Relaxed surfaces of OsSi (P213)

Miller indices refer to the conventional cell with roughly a = 4.7 Å. A slab's termination, or an adsorbate's site, needn't be the most stable one. Unless it was free, the lattice is the bulk crystal's, which may come from another functional.

A (110) slab (12 Os and 12 Si atoms), relaxed in RPBE:
24
Lattice="4.8086 0 0 0 6.8004 0 0 0 24.0427" pbc="T T F"
Si 1.715 1.765 7.232
Si 0.719 5.878 7.833
Os 4.177 1.09 7.869
Os 0.694 3.609 8.697
Os 3.055 5.396 8.664
Si 3.153 3.018 9.13
Os 1.782 1.023 9.567
Si 4.053 0.25 10.083
Si 1.605 5.106 10.548
Si 0.764 2.392 11.234
Os 4.114 4.29 11.153
Os 3.029 1.716 12.035
Os 0.624 6.784 12.007
Si 3.168 6.108 12.809
Os 1.709 4.211 12.89
Si 4.01 3.394 13.494
Si 1.649 1.45 13.96
Os 4.187 0.677 14.475
Si 0.748 5.482 14.913
Os 3.098 4.891 15.346
Os 0.65 3.104 15.379
Os 1.773 0.61 16.174
Si 3.123 2.622 16.21
Si 4.119 6.736 16.811

A (110) slab with C added as an adsorbate (1 C, 24 Os and 24 Si atoms), relaxed in RPBE with the first 32 atoms held:
49
Lattice="4.8086 6.8004 0 -4.8086 6.8004 0 0 0 24.0427" pbc="T T F"
Si -3.094 8.565 5.982
Si 1.715 8.565 5.982
Os -0.631 1.09 6.619
Si -4.09 5.878 6.583
Si 0.719 5.878 6.583
Os -0.631 7.89 6.619
Os 0.694 3.609 7.447
Os -1.754 5.396 7.414
Os 3.055 5.396 7.414
Os 0.694 10.41 7.447
Si -1.656 3.018 7.88
Si -1.656 9.818 7.88
Os -3.026 7.823 8.317
Os 1.782 7.823 8.317
Si -0.756 7.05 8.833
Si 4.053 7.05 8.833
Si -3.203 5.106 9.298
Si 1.605 5.106 9.298
Os -0.695 4.29 9.903
Os -0.695 11.09 9.903
Si 0.764 2.392 9.984
Si 0.764 9.193 9.984
Os -4.184 6.784 10.757
Os 0.624 6.784 10.757
Os -1.78 8.517 10.785
Os 3.029 8.517 10.785
Os 1.709 4.211 11.64
Si -1.64 6.108 11.559
Si 3.168 6.108 11.559
Os 1.709 11.011 11.64
Si -0.799 3.394 12.244
Si -0.799 10.195 12.244
Si 1.611 8.286 12.691
Si -3.174 8.358 12.685
Os 4.23 7.518 13.205
Os -0.646 7.42 13.318
Si 0.71 12.281 13.537
Si 0.819 5.527 13.596
Os -1.8 4.899 14.118
Os 3.125 4.958 14.113
Os 0.61 9.902 14.134
Os 0.631 3.185 14.155
Os -3.092 7.469 14.896
Os 1.944 7.516 14.916
Si -1.618 2.697 15.035
Si -1.798 9.604 15.105
C -1.36 6.482 15.179
Si 4.181 6.723 15.557
Si -0.247 7.85 15.879

A (110) slab with C added as an adsorbate (1 C, 24 Os and 24 Si atoms), relaxed in RPBE with the first 32 atoms held:
49
Lattice="4.8086 6.8004 0 -4.8086 6.8004 0 0 0 24.0427" pbc="T T F"
Si -3.094 8.565 5.982
Si 1.715 8.565 5.982
Os -0.631 1.09 6.619
Si -4.09 5.878 6.583
Si 0.719 5.878 6.583
Os -0.631 7.89 6.619
Os 0.694 3.609 7.447
Os -1.754 5.396 7.414
Os 3.055 5.396 7.414
Os 0.694 10.41 7.447
Si -1.656 3.018 7.88
Si -1.656 9.818 7.88
Os -3.026 7.823 8.317
Os 1.782 7.823 8.317
Si -0.756 7.05 8.833
Si 4.053 7.05 8.833
Si -3.203 5.106 9.298
Si 1.605 5.106 9.298
Os -0.695 4.29 9.903
Os -0.695 11.09 9.903
Si 0.764 2.392 9.984
Si 0.764 9.193 9.984
Os -4.184 6.784 10.757
Os 0.624 6.784 10.757
Os -1.78 8.517 10.785
Os 3.029 8.517 10.785
Os 1.709 4.211 11.64
Si -1.64 6.108 11.559
Si 3.168 6.108 11.559
Os 1.709 11.011 11.64
Si -0.799 3.394 12.244
Si -0.799 10.195 12.244
Si 1.595 8.334 12.637
Si -3.197 8.295 12.663
Os 4.18 7.49 13.196
Os -0.62 7.46 13.305
Si 0.766 5.475 13.581
Si 0.746 12.279 13.591
Os 0.643 3.134 14.122
Os 3.103 4.926 14.143
Os -1.738 4.904 14.16
Os 0.563 9.859 14.194
Os 1.916 7.455 14.849
Os -3.156 7.512 14.902
Si -1.591 2.652 14.975
Si -1.806 9.515 15.122
C 0.117 8.132 15.316
Si 4.17 6.668 15.566
Si -1.107 6.698 15.729

A (110) slab (24 Os and 24 Si atoms), relaxed in RPBE with the first 32 atoms held:
48
Lattice="4.8086 6.8004 0 -4.8086 6.8004 0 0 0 24.0427" pbc="T T F"
Si -3.094 8.565 5.982
Si 1.715 8.565 5.982
Os -0.631 1.09 6.619
Si -4.09 5.878 6.583
Si 0.719 5.878 6.583
Os -0.631 7.89 6.619
Os 0.694 3.609 7.447
Os -1.754 5.396 7.414
Os 3.055 5.396 7.414
Os 0.694 10.41 7.447
Si -1.656 3.018 7.88
Si -1.656 9.818 7.88
Os -3.026 7.823 8.317
Os 1.782 7.823 8.317
Si -0.756 7.05 8.833
Si 4.053 7.05 8.833
Si -3.203 5.106 9.298
Si 1.605 5.106 9.298
Os -0.695 4.29 9.903
Os -0.695 11.09 9.903
Si 0.764 2.392 9.984
Si 0.764 9.193 9.984
Os -4.184 6.784 10.757
Os 0.624 6.784 10.757
Os -1.78 8.517 10.785
Os 3.029 8.517 10.785
Os 1.709 4.211 11.64
Si -1.64 6.108 11.559
Si 3.168 6.108 11.559
Os 1.709 11.011 11.64
Si -0.799 3.394 12.244
Si -0.799 10.195 12.244
Si -3.16 8.249 12.709
Si 1.647 8.252 12.708
Os -0.622 7.48 13.225
Os 4.187 7.479 13.225
Si 0.749 5.485 13.665
Si 0.749 12.286 13.664
Os 0.651 3.106 14.127
Os -1.709 4.892 14.096
Os 3.099 4.891 14.096
Os 0.651 9.907 14.128
Os -3.037 7.414 14.924
Os 1.772 7.415 14.922
Si -1.684 2.624 14.961
Si -1.684 9.424 14.961
Si -0.694 6.736 15.561
Si 4.114 6.736 15.561
